Relaxed point defects in CsPb2Cl5 (I4/mcm)

Each is one defect in a periodic cell, named by the atoms that it adds and removes. Nearby atoms may have rearranged, and its site needn't be the most stable one. Unless it was free, the lattice is the bulk crystal's, which may come from another functional.

One interstitial H atom (Cl30Cs6HPb12, charge +1), loosely relaxed in r2SCAN:
49
Lattice="4.0718 4.0718 7.5233 -8.1435 8.1435 0 -12.2153 -4.0718 7.5233" pbc="T T T"
Cl -2.808 1.247 1.754
Cl -6.885 2.813 1.938
Cl -9.38 5.318 1.946
Cl -5.337 6.857 1.867
Cs -8.154 -0.004 3.821
Cs -12.203 4.039 3.823
Cs -4.064 4.051 3.796
Cs -8.143 8.145 3.798
Cl -10.942 -1.191 5.703
Cl -13.399 1.275 5.711
Cl -5.313 1.258 5.704
Cl -1.168 2.875 5.74
Cl -15.032 5.307 5.692
Cl -6.89 5.307 5.71
Cl -10.94 6.879 5.706
Cl -2.876 6.858 5.729
Cl -5.344 9.336 5.736
Cl -9.379 2.821 5.797
Pb -10.867 1.335 7.547
Pb -14.966 2.684 7.53
Pb -17.693 5.403 7.532
Pb -13.589 6.768 7.52
Pb -13.51 -1.246 7.591
Cl -8.139 0.011 7.622
Pb -2.693 1.358 7.581
Pb -6.735 2.688 7.559
Cl -12.189 4.058 7.631
Cl -4.059 4.061 7.584
Pb -1.457 5.427 7.627
Pb -9.528 5.454 7.563
Pb -5.452 6.74 7.556
Cl -8.134 8.135 7.591
Pb -2.769 9.506 7.561
Pb -6.811 10.738 7.646
Cl -15.075 5.275 9.347
Cl -11.058 -1.292 9.378
Cl -13.508 1.149 9.377
Cl -5.259 1.249 9.403
Cl -6.919 5.271 9.42
Cl -10.957 6.937 9.406
Cl -1.242 2.799 9.45
Cl -9.498 2.694 9.75
Cs -7.923 -0.208 11.276
H -10.089 2.104 11.271
Cs -12.422 4.272 11.276
Cl -10.629 1.574 12.479
Cl -13.447 6.891 13.251
Cl -8.161 -0.018 14.965
Cl -12.194 4.014 14.951

One interstitial H atom (Cl30Cs6HPb12, charge -1), loosely relaxed in r2SCAN:
49
Lattice="4.0718 4.0718 7.5233 -8.1435 8.1435 0 -12.2153 -4.0718 7.5233" pbc="T T T"
Cl -8.143 8.16 0.104
Cl -2.826 1.268 1.826
Cl -5.262 6.673 1.812
Cl -9.346 5.323 1.932
Cs -4.04 4 3.726
Cs -8.064 8.196 3.775
Cl -14.89 5.376 5.501
Cl -5.365 1.228 5.63
Cl -9.281 2.79 5.573
Cl -6.832 5.349 5.634
Cl -2.859 6.813 5.622
Cl -10.885 6.931 5.6
Cl -11.127 -1.095 5.686
Cl -1.271 2.77 5.652
Cl -5.287 9.41 5.75
Pb -15.067 2.856 7.288
Pb -13.542 -1.315 7.376
Pb -10.902 1.323 7.372
Cl -12.137 4.133 7.355
Pb -13.475 6.768 7.361
Cl -0.069 8.056 7.377
Pb -2.679 9.409 7.392
Pb -2.686 1.36 7.533
Pb -6.826 2.62 7.545
Cl -4.067 4.023 7.517
Pb -9.477 5.406 7.49
Pb -1.332 5.397 7.505
Pb -5.417 6.75 7.529
Cl -8.103 8.132 7.535
Cl -8.157 -0.001 7.625
Pb -6.672 10.903 7.624
Pb -17.588 5.415 8.427
Cl -13.709 1.463 9.204
Cl -11.396 -0.834 9.344
Cl -9.399 2.83 9.316
Cl -14.785 5.284 9.304
Cl -5.301 1.229 9.388
Cl -1.262 2.802 9.399
Cl -6.876 5.299 9.38
Cl -10.915 6.841 9.353
Cl -2.796 6.806 9.376
H -17.604 5.481 10.309
Cs -12.181 3.938 11.205
Cs -8.066 8.123 11.228
Cs -8.088 0.042 11.34
Cs -4.141 3.99 11.327
Cl -13.513 6.722 13.027
Cl -10.947 1.128 13.112
Cl -9.49 5.42 13.057

One interstitial H atom (Cl30Cs6HPb12, atomic moments summing to 0.5 μB), loosely relaxed in r2SCAN:
49
Lattice="4.0718 4.0718 7.5233 -8.1435 8.1435 0 -12.2153 -4.0718 7.5233" pbc="T T T"
Cl -4.061 4.063 0.067
Cl -8.109 8.132 0.07
Cl -5.315 6.873 1.932
Cl -6.881 2.831 1.991
Cl -9.363 5.336 1.984
Cl -2.783 1.262 2.313
Cs -8.184 0.019 3.813
Cs -12.182 4.032 3.813
Cs -3.999 4.145 3.837
Cs -8.047 8.199 3.845
Cl -15.034 5.319 5.618
Cl -10.926 -1.267 5.672
Cl -13.456 1.277 5.669
Cl -5.296 1.296 5.654
Cl -6.879 5.326 5.714
Cl -10.92 6.913 5.66
Cl -9.435 2.765 5.796
Cl -1.146 2.91 5.79
Cl -2.787 6.874 5.795
Cl -5.331 9.43 5.801
Pb -13.584 6.759 7.448
Pb -13.971 -1.784 7.539
Cl -8.084 -0.011 7.534
Pb -11.08 1.117 7.526
Pb -6.799 2.657 7.495
Cl -12.227 4.125 7.522
Pb -9.534 5.428 7.505
Pb -2.711 1.36 7.578
Pb -14.898 2.698 7.551
Cl -4.061 4.076 7.591
Pb -17.652 5.43 7.553
Pb -5.459 6.76 7.603
Cl -8.135 8.134 7.591
Pb -1.377 5.396 7.688
Pb -2.741 9.465 7.66
Pb -6.819 10.857 7.689
Cl -15.032 5.311 9.342
Cl -10.835 -1.233 9.441
Cl -5.27 1.26 9.37
Cl -13.425 1.371 9.443
Cl -6.927 5.285 9.422
Cl -10.952 6.933 9.376
Cl -9.501 2.729 9.474
Cl -1.266 2.798 9.471
H -10.17 2.029 10.941
Cs -7.87 -0.18 11.263
Cs -12.38 4.323 11.268
Cl -10.704 1.488 12.113
Cl -13.485 6.85 13.287
